Relaxed structures from a DFT study of an O vacancy in amorphous In-Ga-Zn oxide (In:Ga:Zn = 10:1:1)

They can include metastable forms and reference structures, such as a clean host or a free molecule. Learned potentials proposed many of the starting structures, and made any amorphous part.

A periodic cell (Ga6In60O104Zn6, charge +2), relaxed in r2SCAN:
176
Lattice="13.3139 0 0 0 13.3139 0 0 0 13.3139" pbc="T T T"
In 6.381 2.896 0.032
O 2.439 4.851 0.136
Zn 10.956 5.485 0.089
O 1.835 7.85 0.054
O 12.864 5.616 0.176
In 6.417 6.429 0.17
O 3.621 12.634 0.186
In 10.373 9.638 0.289
In 6.706 9.492 0.604
O 1.748 2.35 0.66
O 8.601 10.451 0.672
In 12.964 11.504 0.927
O 4.548 2.481 1.029
In 2.981 9.636 0.987
O 10.029 0.049 1.059
O 6.145 11.486 1.051
In 8.136 12.475 1.088
O 4.844 5.577 1.236
O 4.895 8.554 1.229
In 3.068 6.62 1.291
O 9.609 3.006 1.547
Ga 8.511 4.582 1.601
O 10.047 5.629 1.71
O 1.305 10.665 1.746
In 0.164 1.549 1.823
In 2.922 3.579 1.962
O 6.932 3.55 2.124
O 11.298 10.641 2.088
O 6.852 0.451 2.331
O 7.489 6.177 2.253
O 12.796 13.025 2.365
O 12.657 7.788 2.473
In 5.057 12.263 2.599
O 2.638 8.182 2.693
O 3.688 10.682 2.847
O 2.183 5.389 2.861
In 5.624 2.108 2.963
O 12.25 2.829 2.977
In 10.716 12.679 2.955
In 5.834 5.217 3.141
O 4.141 0.663 3.211
Ga 10.409 2.79 3.16
In 11.287 6.035 3.232
O 6.896 8.96 3.246
O 1.645 2.235 3.371
In 4.734 8.694 3.422
O 8.763 11.832 3.39
In 1.012 7.057 3.519
Ga 1.922 10.987 3.456
O 4.333 3.756 3.558
In 12.023 9.465 3.636
O 9.813 1.23 3.955
In 8.046 7.211 3.974
O 10.162 7.552 4.064
O 10.183 4.313 4.235
O 4.738 6.702 4.2
In 7.738 0.215 4.297
Ga 2.728 1.016 4.304
O 12.921 5.632 4.416
O 6.166 11.87 4.412
O 1.943 12.63 4.377
O 0.527 10.297 4.508
In 0.128 3.298 4.612
In 7.768 10.38 4.559
O 6.678 2.023 4.835
In 3.269 5.289 4.821
O 11.419 12.486 4.926
O 7.117 5.383 5
O 4.339 9.646 5.301
In 0.089 12.648 5.292
Zn 7.794 3.579 5.415
O 1.913 7.018 5.4
O 8.278 8.538 5.618
O 11.381 9.61 5.594
O 13.268 1.419 5.736
O 1.6 4.288 5.656
O 3.384 1.601 5.887
In 10.442 0.739 5.976
Ga 10.563 4.308 6.063
In 10.384 7.883 6.188
In 5.191 11.33 6.221
O 8.593 13.181 6.171
O 9.473 2.831 6.423
O 4.343 4.227 6.378
In 3.153 8.377 6.38
O 12.304 3.903 6.517
In 5.333 2.024 6.568
In 0.402 5.819 6.64
Zn 2.706 3.17 6.804
O 9.977 5.875 6.77
In 13.05 9.654 6.838
O 7.153 10.673 6.767
In 5.879 5.523 6.933
O 12.51 7.526 7.071
O 5.78 13.246 7.059
O 6.833 3.478 7.235
O 0.238 11.741 7.221
O 4.553 7.223 7.326
O 1.709 9.385 7.419
In 7.481 8.764 7.584
In 12.914 2.176 7.682
O 11.307 0.779 7.856
In 7.768 12.473 7.92
O 2.036 5.999 8.039
O 7.245 6.676 8.043
O 4.282 10.939 8.108
O 1.447 3.049 8.229
O 9.523 8.356 8.152
In 8.503 2.731 8.313
In 2.124 11.213 8.326
O 2.636 13.197 8.492
Zn 12.672 12.747 8.586
O 4.508 1.893 8.665
In 9.23 6.209 8.711
O 12.838 5.442 8.923
Ga 3.528 6.692 8.87
In 4.69 13.048 8.911
O 12.134 9.571 8.954
O 8.649 0.826 9.101
O 4.985 5.463 9.23
Zn 10.234 9.872 9.223
O 9.131 11.438 9.241
O 9.691 4.158 9.321
In 12.472 7.495 9.272
O 0.135 1.066 9.475
O 6.707 9.034 9.532
In 2.252 1.617 9.587
In 1.421 4.704 9.639
O 3.717 8.4 9.737
O 6.596 12.475 9.726
Zn 10.272 13.273 9.803
In 5.142 3.426 9.873
O 7.205 2.95 10.009
In 6.219 7.01 10.094
In 4.904 10.069 10.092
O 10.754 6.667 10.23
O 1.44 10.754 10.244
O 11.855 12.159 10.213
In 11.533 4.55 10.36
O 3.03 3.493 10.546
O 8.093 6.173 10.632
O 2.496 6.275 10.645
O 4.174 11.977 10.711
In 7.401 0.916 10.904
In 12.799 10.425 10.892
O 0.056 3.712 10.97
In 7.971 10.873 10.956
O 0.134 8.196 11.059
O 10.777 1.169 11.278
In 8.434 4.118 11.319
In 2.259 8.353 11.263
O 9.671 9.59 11.258
O 2.083 0.803 11.498
In 12.826 0.75 11.486
In 9.343 7.548 11.66
O 5.496 4.031 11.85
In 2.321 11.959 11.809
In 3.783 5.169 11.892
O 5.128 6.859 11.875
O 6.158 10.286 11.869
O 5.505 1.115 12.055
O 10.416 4.194 12.091
O 7.742 12.596 12.236
O 3.09 10.01 12.288
O 8.201 2.201 12.439
O 0.267 12.315 12.445
In 5.466 12.265 12.445
O 12.369 9.881 12.939
In 3.455 1.347 12.97
In 0.546 3.868 12.961
O 7.753 7.917 13.009
In 10.242 1.872 13.176
O 7.74 4.796 13.21
O 10.845 7.61 13.157
In 13.023 7.714 13.224
O 12.482 2.066 13.297

A periodic cell (Ga6In60O104Zn6, charge +2), relaxed in HSE06:
176
Lattice="13.3139 0 0 0 13.3139 0 0 0 13.3139" pbc="T T T"
In 6.413 2.883 0.037
O 12.501 2.197 0.114
Zn 10.965 5.532 0.101
In 6.462 6.421 0.135
O 1.812 7.832 0.079
O 3.538 12.644 0.064
O 2.485 4.854 0.151
In 10.323 9.69 0.287
In 6.658 9.542 0.509
O 1.766 2.358 0.675
O 8.551 10.442 0.785
In 12.931 11.586 0.834
In 2.95 9.663 0.935
O 9.993 0.048 1.045
O 4.564 2.496 1.009
O 6.1 11.547 0.984
In 8.107 12.488 1.027
O 4.88 5.654 1.217
O 4.878 8.658 1.21
In 3.082 6.634 1.306
O 9.601 2.985 1.595
Ga 8.54 4.59 1.627
O 1.305 10.772 1.627
O 10.126 5.566 1.75
In 0.186 1.59 1.891
In 2.95 3.577 1.973
O 6.929 3.553 2.1
O 11.317 10.662 2.062
O 6.881 0.444 2.335
O 7.545 6.165 2.305
O 12.752 13.066 2.283
O 12.652 7.797 2.566
In 5.095 12.276 2.609
O 2.626 8.206 2.666
O 3.673 10.741 2.772
O 2.206 5.397 2.85
In 10.695 12.673 2.943
In 5.659 2.116 2.963
O 12.261 2.821 3.055
In 5.854 5.242 3.112
O 4.162 0.689 3.174
Ga 10.421 2.786 3.2
In 11.27 6.036 3.321
Ga 1.924 11.11 3.339
O 1.673 2.279 3.376
In 4.704 8.72 3.399
O 6.847 8.91 3.402
O 4.371 3.778 3.534
In 1.026 7.041 3.519
O 8.778 11.815 3.469
In 12.118 9.55 3.619
O 9.825 1.215 3.971
O 4.727 6.712 4.138
In 7.994 7.205 4.099
O 10.082 7.442 4.161
In 7.75 0.198 4.304
Ga 2.767 1.056 4.293
O 10.198 4.28 4.302
O 1.94 12.71 4.32
O 12.947 5.612 4.429
O 0.546 10.456 4.4
O 6.154 11.885 4.394
In 7.764 10.361 4.604
In 0.151 3.288 4.66
O 6.703 2.022 4.829
In 3.315 5.295 4.816
O 11.436 12.494 4.906
O 7.093 5.389 5.041
O 4.249 9.685 5.244
In 0.108 12.595 5.285
O 1.936 7.021 5.39
Zn 7.812 3.582 5.454
O 1.647 4.291 5.645
O 11.517 9.473 5.582
O 0.001 1.382 5.734
O 8.35 8.584 5.727
O 3.429 1.651 5.864
In 10.449 0.71 5.976
Ga 10.606 4.269 6.124
In 10.392 7.837 6.23
In 5.157 11.319 6.176
O 8.585 13.223 6.201
O 4.391 4.256 6.375
In 3.165 8.392 6.364
O 9.499 2.806 6.473
In 5.364 2.025 6.56
O 12.358 3.879 6.565
In 0.463 5.822 6.604
O 7.078 10.682 6.684
Zn 2.755 3.211 6.824
O 10.018 5.821 6.84
In 5.913 5.556 6.965
In 13.037 9.572 6.963
O 5.764 13.237 7.024
O 12.55 7.425 7.172
O 0.206 11.7 7.205
O 6.857 3.448 7.265
O 4.471 7.164 7.313
O 1.725 9.406 7.376
In 12.976 2.106 7.666
In 7.696 8.966 7.754
O 11.325 0.802 7.851
In 7.725 12.46 7.887
O 1.989 5.905 8.089
O 7.276 6.723 8.067
O 4.255 10.928 8.071
O 1.472 3.003 8.242
O 9.663 8.282 8.226
In 8.52 2.687 8.339
In 2.111 11.249 8.251
O 2.672 13.215 8.391
Zn 12.638 12.659 8.62
O 4.525 1.884 8.663
In 9.242 6.186 8.748
Ga 3.49 6.641 8.859
O 8.642 10.856 8.92
In 4.694 13.025 8.863
O 12.195 9.483 8.985
O 8.717 0.758 9.142
O 4.984 5.439 9.218
O 12.841 5.371 9.173
Zn 10.342 10.047 9.262
O 9.686 4.112 9.389
In 12.428 7.424 9.353
O 0.146 0.951 9.455
In 2.306 1.575 9.537
O 6.572 8.983 9.541
In 1.421 4.613 9.696
O 3.586 8.366 9.717
O 6.579 12.559 9.705
Zn 10.479 0.29 9.796
In 5.17 3.408 9.862
O 11.391 11.848 9.882
O 7.222 2.897 10.023
In 6.235 6.966 10.054
In 4.787 10.015 10.057
O 1.272 11.042 10.124
O 10.733 6.616 10.324
O 3.071 3.455 10.547
In 11.531 4.455 10.471
O 4.12 11.954 10.649
O 2.497 6.189 10.68
O 8.093 6.163 10.666
In 7.405 0.888 10.915
In 12.75 10.522 10.877
In 7.866 10.813 10.868
O 0.087 3.471 11.057
O 0.143 8.231 11.073
O 11.004 1.299 11.323
In 8.438 4.106 11.331
In 2.242 8.229 11.306
O 9.61 9.644 11.311
O 2.054 0.882 11.488
In 13.08 1.128 11.567
In 9.337 7.588 11.651
In 2.247 11.997 11.744
O 5.537 3.999 11.841
O 5.152 6.821 11.845
O 6.066 10.294 11.827
In 3.831 5.132 11.902
O 5.515 1.092 12.075
O 10.402 4.164 12.162
O 2.925 10.008 12.213
O 7.749 12.525 12.171
O 0.134 12.409 12.306
O 8.232 2.169 12.441
In 5.404 12.268 12.383
O 12.312 9.948 12.89
In 3.462 1.366 12.97
In 0.588 3.934 13.022
O 7.731 7.949 12.99
In 10.278 1.897 13.214
O 7.771 4.791 13.226
O 10.82 7.668 13.18
In 12.989 7.778 13.159
O 12.868 5.684 13.306

A periodic cell (Ga6In60O104Zn6, charge +2), relaxed in r2SCAN:
176
Lattice="13.3139 0 0 0 13.3139 0 0 0 13.3139" pbc="T T T"
O 1.993 7.716 0.028
O 2.499 4.754 0.085
In 6.32 3.293 0.179
Zn 10.993 5.495 0.181
O 12.891 5.63 0.301
In 6.288 6.673 0.302
In 6.805 9.633 0.371
O 1.828 2.31 0.633
O 8.713 10.521 0.701
In 8.206 12.575 0.724
O 6.226 11.626 0.752
O 10.049 0.195 0.909
O 4.72 2.257 1.046
In 10.389 9.39 1.008
In 2.968 9.55 0.981
O 5.113 8.532 1.086
In 13.174 11.325 1.165
O 4.832 5.543 1.296
In 2.866 6.398 1.409
O 9.565 3.042 1.601
In 0.227 1.533 1.744
Ga 8.552 4.672 1.671
In 3.019 3.394 2.007
O 10.229 5.494 1.986
O 12.922 7.936 2.115
O 7.003 3.614 2.24
O 7.527 6.228 2.245
O 1.414 10.466 2.161
O 7.108 0.319 2.341
O 11.373 10.834 2.258
O 12.933 13.047 2.378
In 5.283 12.229 2.457
O 3.936 10.658 2.6
O 2.734 8.13 2.66
In 10.876 12.906 2.77
In 5.773 2.012 2.95
O 2.126 5.117 2.857
In 11.383 6.837 2.931
O 12.24 2.74 3.006
O 9.993 8.47 3.07
O 4.301 0.533 3.197
Ga 10.397 2.809 3.205
In 5.823 5.219 3.183
In 4.73 8.646 3.322
O 1.675 2.004 3.394
O 4.443 3.626 3.542
O 6.792 8.888 3.472
In 0.853 8.165 3.762
Ga 2.372 10.787 3.804
O 9.127 11.538 3.795
O 9.947 1.109 3.947
In 8.1 7.274 3.902
O 4.705 6.713 4.178
In 10.851 10.267 4.2
In 7.927 0.118 4.298
Ga 2.885 0.871 4.269
O 6.253 11.852 4.371
O 9.639 3.93 4.478
O 2.096 12.507 4.541
In 0.218 3.014 4.639
In 7.718 10.287 4.636
In 3.171 5.391 4.719
O 6.822 1.934 4.781
O 12.287 7.077 4.776
O 11.598 12.278 4.824
O 0.968 9.959 4.884
O 7.088 5.521 4.957
O 3.853 9.897 5.01
Zn 7.814 3.673 5.16
O 1.876 7.148 5.336
In 0.23 12.598 5.433
O 1.605 4.288 5.525
O 8.712 8.411 5.535
O 12.909 1.325 5.839
O 3.486 1.595 5.796
O 12.356 4.335 5.768
In 10.655 0.585 6.021
O 11.362 9.618 6.044
Ga 10.588 4.2 6.085
In 5.121 11.356 6.113
O 8.705 13.205 6.202
O 4.368 4.249 6.264
In 10.744 7.641 6.314
In 5.44 2.007 6.449
In 0.381 5.919 6.356
In 3.079 8.608 6.481
Zn 2.761 3.178 6.696
O 7.073 10.445 6.659
O 9.965 5.752 6.807
O 10.226 2.594 6.946
In 5.854 5.54 6.858
O 7.049 3.457 7.016
O 5.8 13.156 7.041
In 13.165 9.634 7.062
O 4.329 7.162 7.242
O 0.385 11.706 7.314
O 12.612 7.416 7.478
In 7.702 8.592 7.482
O 4.142 10.47 7.72
In 7.747 12.36 7.802
In 12.624 2.146 7.866
O 1.691 9.213 7.901
O 11.388 0.323 7.973
O 1.406 2.793 7.97
O 1.781 5.883 8.007
O 7.27 6.577 7.984
O 9.67 8.215 8.157
In 8.527 2.719 8.285
O 4.663 1.938 8.432
O 2.834 13.177 8.353
In 2.251 11.2 8.499
O 12.386 4.072 8.651
In 9.341 6.138 8.798
Ga 3.379 6.575 8.797
Zn 12.862 12.546 8.912
O 9.223 11.464 9.029
In 4.818 13.187 9.035
O 8.453 0.79 9.116
O 4.932 5.416 9.131
O 12.174 9.695 9.139
Zn 10.261 9.851 9.099
In 2.177 1.516 9.435
In 1.159 4.47 9.4
O 6.873 8.902 9.401
O 6.46 11.8 9.395
O 9.539 4.116 9.481
In 12.464 7.628 9.542
O 0.085 1.063 9.603
In 5.099 10.012 9.636
Zn 10.248 13.266 9.601
In 5.054 3.392 9.773
O 3.974 8.213 9.846
O 7.124 3.115 10.03
In 6.181 6.968 10.008
O 2.914 3.492 10.225
O 1.008 11.379 10.166
O 10.867 6.596 10.306
O 3.934 11.623 10.382
In 11.413 3.736 10.476
O 2.381 6.239 10.503
O 8.13 6.284 10.628
O 11.687 12.313 10.578
In 7.997 10.816 10.708
In 7.4 1.115 10.926
O 9.655 9.574 11.012
O 5.334 0.707 11.059
O 10.81 1.667 11.076
O 0.088 3.922 11.1
O 0.24 8.318 11.185
In 12.658 10.521 11.17
In 8.373 4.273 11.348
In 2.405 8.248 11.296
O 2.139 0.876 11.406
In 12.732 0.675 11.587
In 3.631 5.066 11.72
In 9.42 7.642 11.678
O 6.177 10.206 11.686
O 5.256 6.404 11.807
In 2.254 12.074 11.787
O 4.9 3.349 11.942
O 7.758 12.613 11.942
In 5.382 12.116 12.093
O 10.316 4.189 12.261
O 2.699 10.075 12.337
O 8.023 2.291 12.548
In 3.647 1.54 12.657
O 0.295 12.357 12.704
O 7.807 7.946 13.028
In 10.211 2.088 13.149
In 0.584 3.912 13.051
O 12.318 9.839 13.165
O 3.75 12.788 13.212
O 12.467 2.086 13.284
O 7.652 4.933 13.259
O 10.82 7.559 13.283
In 13.109 7.726 13.287

A periodic cell (Ga6In60O104Zn6, charge +2), relaxed in HSE06:
176
Lattice="13.3139 0 0 0 13.3139 0 0 0 13.3139" pbc="T T T"
O 1.988 7.72 0.028
O 2.513 4.774 0.082
In 6.332 3.28 0.17
Zn 10.998 5.515 0.195
O 12.895 5.654 0.245
In 6.285 6.67 0.299
In 6.8 9.641 0.372
O 1.808 2.348 0.629
O 8.697 10.534 0.7
O 6.196 11.615 0.797
In 8.185 12.574 0.752
O 10.006 0.223 0.922
In 3.018 9.545 0.946
O 4.72 2.256 1.027
In 10.378 9.421 1.022
O 5.096 8.59 1.109
In 13.097 11.396 1.054
O 4.829 5.569 1.276
In 2.869 6.416 1.411
O 9.583 3.074 1.611
In 0.212 1.602 1.748
Ga 8.553 4.683 1.676
O 1.439 10.621 1.884
In 3.019 3.411 1.978
O 10.225 5.536 1.995
O 12.949 7.911 2.119
O 6.993 3.585 2.219
O 11.371 10.907 2.22
O 7.519 6.191 2.291
O 12.895 13.103 2.269
O 7.11 0.291 2.371
In 5.291 12.177 2.535
O 2.726 8.159 2.63
O 3.868 10.667 2.719
O 2.149 5.125 2.849
In 10.878 12.951 2.76
In 5.772 1.978 2.932
In 11.352 6.904 2.938
O 12.227 2.764 3.031
O 10.072 8.58 3.056
O 4.297 0.508 3.184
Ga 10.383 2.827 3.225
In 5.79 5.166 3.152
O 1.665 2.047 3.387
In 4.717 8.639 3.366
O 4.433 3.58 3.507
O 6.801 8.839 3.479
Ga 2.178 10.938 3.553
In 0.882 8.107 3.76
O 9.146 11.527 3.839
O 9.943 1.118 3.953
In 7.956 7.172 4.013
O 4.677 6.663 4.109
Ga 2.879 0.902 4.234
In 10.902 10.312 4.173
In 7.924 0.083 4.322
O 6.304 11.812 4.392
O 1.992 12.578 4.447
O 9.619 3.933 4.502
In 0.207 3.048 4.643
In 7.758 10.227 4.612
In 3.17 5.363 4.721
O 1.083 9.961 4.692
O 6.796 1.895 4.777
O 12.275 7.065 4.779
O 11.622 12.325 4.809
O 7.011 5.456 4.98
Zn 7.792 3.625 5.181
O 4.236 9.67 5.171
O 1.872 7.116 5.339
O 1.595 4.291 5.536
O 8.713 8.33 5.527
In 0.216 12.672 5.479
O 3.489 1.568 5.785
O 12.352 4.346 5.796
O 12.913 1.372 5.852
In 10.64 0.621 6.025
O 11.413 9.61 5.999
Ga 10.583 4.21 6.101
O 4.347 4.237 6.249
In 5.221 11.252 6.164
O 8.713 13.226 6.22
In 10.749 7.648 6.305
In 0.375 5.923 6.383
In 3.109 8.547 6.449
In 5.442 1.93 6.457
Zn 2.759 3.151 6.683
O 7.187 10.424 6.661
O 9.986 5.765 6.831
O 10.181 2.607 6.943
In 5.825 5.484 6.902
O 7.025 3.407 7.032
O 5.821 13.107 7.049
In 13.109 9.641 7.152
O 4.299 7.09 7.268
O 0.373 11.709 7.3
O 12.599 7.425 7.506
In 7.691 8.558 7.491
O 1.702 9.26 7.768
O 4.172 10.546 7.808
In 7.773 12.358 7.813
In 12.652 2.149 7.878
O 11.413 0.352 7.953
O 1.423 2.781 7.987
O 7.273 6.538 7.973
O 1.73 5.894 8.054
O 9.658 8.223 8.14
In 8.516 2.732 8.306
O 4.709 1.899 8.443
In 2.263 11.206 8.445
O 2.843 13.178 8.388
O 12.385 4.037 8.678
In 9.344 6.145 8.807
Ga 3.362 6.558 8.827
Zn 12.885 12.565 8.915
In 4.834 13.146 9.038
O 8.458 0.809 9.137
Zn 10.224 9.837 9.13
O 9.238 11.489 9.051
O 4.931 5.384 9.159
O 12.15 9.686 9.162
In 1.168 4.443 9.414
O 6.792 8.844 9.37
O 6.494 11.788 9.399
In 2.192 1.509 9.453
O 9.54 4.126 9.492
O 0.101 1.069 9.615
In 12.441 7.62 9.568
Zn 10.262 13.269 9.575
In 5.082 9.996 9.689
In 5.06 3.354 9.784
O 3.903 8.223 9.837
In 6.185 6.928 10
O 7.131 3.129 10.051
O 1.05 11.343 10.125
O 2.927 3.471 10.224
O 10.832 6.637 10.313
O 3.991 11.645 10.43
In 11.409 3.714 10.49
O 2.395 6.207 10.528
O 11.704 12.317 10.549
O 8.13 6.288 10.638
In 7.995 10.88 10.73
In 7.405 1.129 10.936
O 9.571 9.567 11.006
O 5.358 0.711 11.066
O 10.815 1.674 11.094
O 0.085 3.915 11.098
O 0.238 8.309 11.18
In 12.696 10.549 11.153
In 2.389 8.228 11.304
O 2.171 0.865 11.409
In 8.383 4.285 11.357
In 12.718 0.694 11.577
In 3.658 5.06 11.726
In 9.391 7.657 11.704
O 6.201 10.228 11.7
O 5.258 6.423 11.805
In 2.279 12.058 11.761
O 4.911 3.353 11.943
O 7.74 12.638 11.98
In 5.389 12.131 12.118
O 10.316 4.199 12.263
O 2.729 10.058 12.307
O 8.032 2.306 12.546
O 0.28 12.344 12.591
In 3.659 1.52 12.659
In 0.602 3.948 13.031
O 7.788 7.944 13.066
O 12.284 9.853 13.121
In 10.211 2.103 13.162
O 3.743 12.782 13.199
O 12.46 2.098 13.276
O 7.645 4.935 13.267
O 10.8 7.592 13.289
In 13.104 7.75 13.295

A periodic cell (Ga6In60O104Zn6, charge +2), relaxed in r2SCAN:
176
Lattice="13.3139 0 0 0 13.3139 0 0 0 13.3139" pbc="T T T"
O 1.877 7.772 0.013
O 3.794 12.856 0.034
O 2.457 4.792 0.097
Zn 10.979 5.514 0.094
In 6.337 3.269 0.235
O 12.884 5.602 0.165
In 6.367 6.629 0.366
In 10.463 9.657 0.357
In 6.75 9.563 0.458
O 1.762 2.335 0.613
O 8.673 10.503 0.593
O 6.189 11.522 0.928
In 13.131 11.473 1.032
In 8.137 12.511 1.008
O 10.006 0.103 1.066
O 4.639 2.35 1.082
In 2.788 9.55 1.068
In 3.099 6.491 1.244
O 5.086 8.375 1.154
O 4.89 5.414 1.259
O 9.621 3.077 1.557
Ga 8.535 4.666 1.664
O 10.051 5.716 1.692
In 0.176 1.512 1.756
In 2.937 3.46 1.978
O 11.369 10.642 2.114
O 1.199 10.455 2.163
O 6.875 0.44 2.321
O 7.006 3.584 2.283
O 7.47 6.214 2.319
O 12.804 13.029 2.402
O 12.687 7.778 2.526
In 5.077 12.293 2.458
O 2.717 8.066 2.642
O 3.794 10.642 2.62
O 2.203 5.32 2.84
O 12.259 2.789 2.943
In 10.72 12.644 2.941
In 5.647 2.072 3.009
Ga 10.419 2.752 3.159
In 5.833 5.193 3.225
In 11.29 6.019 3.249
O 4.175 0.616 3.254
O 1.633 2.143 3.37
In 4.735 8.668 3.352
O 6.826 8.936 3.417
O 8.754 11.8 3.371
In 1.03 6.975 3.502
O 4.332 3.707 3.576
In 12.281 9.548 3.637
Ga 2.235 10.761 3.812
O 9.826 1.19 3.96
In 8.016 7.194 4.073
O 10.101 7.419 4.113
O 10.173 4.269 4.227
O 4.747 6.712 4.224
In 7.753 0.181 4.27
Ga 2.74 0.947 4.306
O 12.928 5.574 4.402
O 6.094 11.869 4.381
O 2.042 12.537 4.488
In 0.11 3.227 4.612
In 7.752 10.401 4.598
In 3.254 5.304 4.832
O 0.651 10.237 4.781
O 6.688 1.965 4.873
O 11.449 12.414 4.915
O 3.704 9.889 5.028
O 7.101 5.355 5.055
In 0.129 12.591 5.296
O 1.919 7.041 5.387
Zn 7.771 3.543 5.458
O 11.427 9.571 5.53
O 1.58 4.267 5.622
O 8.359 8.573 5.638
O 13.124 1.352 5.75
O 3.357 1.603 5.874
In 10.459 0.655 5.972
Ga 10.528 4.268 6.06
In 5.045 11.396 6.147
O 8.6 13.066 6.139
In 10.434 7.856 6.162
O 4.314 4.248 6.367
O 9.441 2.788 6.456
O 12.269 3.856 6.498
In 3.073 8.493 6.456
In 5.303 1.972 6.564
In 0.393 5.807 6.604
O 6.989 10.589 6.692
Zn 2.69 3.175 6.796
O 9.979 5.843 6.773
In 13.056 9.655 6.84
In 5.839 5.512 6.96
O 12.504 7.512 7.049
O 5.708 13.214 7.16
O 6.78 3.439 7.266
O 4.524 7.3 7.31
O 0.246 11.749 7.278
In 7.504 8.703 7.539
In 12.809 2.148 7.694
O 1.603 9.256 7.676
O 4.116 10.583 7.817
O 11.197 0.716 7.925
In 7.695 12.374 7.851
O 2.058 5.986 7.985
O 7.248 6.623 8.019
O 9.555 8.325 8.13
O 1.352 3.026 8.16
In 8.451 2.743 8.35
In 2.127 11.184 8.4
O 2.729 13.145 8.506
O 4.419 1.961 8.56
Zn 12.636 12.709 8.636
In 9.246 6.199 8.702
O 12.812 5.446 8.862
Ga 3.515 6.718 8.868
O 12.122 9.584 8.95
O 8.377 0.802 9.119
In 4.754 13.187 9.146
O 4.972 5.456 9.221
In 12.494 7.503 9.234
Zn 10.221 9.866 9.16
O 9.225 11.516 9.155
O 9.697 4.14 9.339
O 0.065 1.061 9.499
In 2.18 1.605 9.483
O 6.862 8.927 9.514
O 6.485 11.832 9.492
In 1.378 4.731 9.566
In 5.097 10.092 9.733
Zn 10.179 13.266 9.74
In 5.099 3.397 9.824
O 3.932 8.339 9.869
O 7.182 3.135 10.089
In 6.223 6.992 10.106
O 10.787 6.67 10.233
O 1.41 10.747 10.324
O 11.877 12.192 10.336
O 2.947 3.553 10.385
In 11.526 4.574 10.356
O 8.139 6.21 10.62
O 2.466 6.347 10.596
O 4.057 11.722 10.573
In 12.765 10.373 10.893
In 8 10.875 10.861
In 7.436 1.086 11.005
O 0.036 3.765 10.952
O 0.158 8.198 11.028
O 5.357 0.781 11.138
In 2.304 8.485 11.232
O 9.718 9.633 11.182
O 10.594 1.165 11.261
O 2.2 0.861 11.4
In 8.454 4.219 11.379
In 12.671 0.682 11.497
In 9.373 7.615 11.63
In 3.705 5.116 11.787
O 6.197 10.214 11.784
In 2.327 12.061 11.823
O 5.272 6.497 11.887
O 4.974 3.405 11.974
O 10.415 4.194 12.122
O 7.689 12.633 12.125
In 5.435 12.151 12.244
O 2.904 10.114 12.466
O 8.053 2.312 12.585
O 0.36 12.48 12.629
In 3.675 1.569 12.666
In 0.548 3.835 12.938
O 7.813 7.938 13
O 12.471 9.902 12.978
O 10.897 7.65 13.122
In 13.068 7.681 13.142
In 10.196 1.93 13.19
O 12.435 2.053 13.248
O 7.672 4.911 13.263
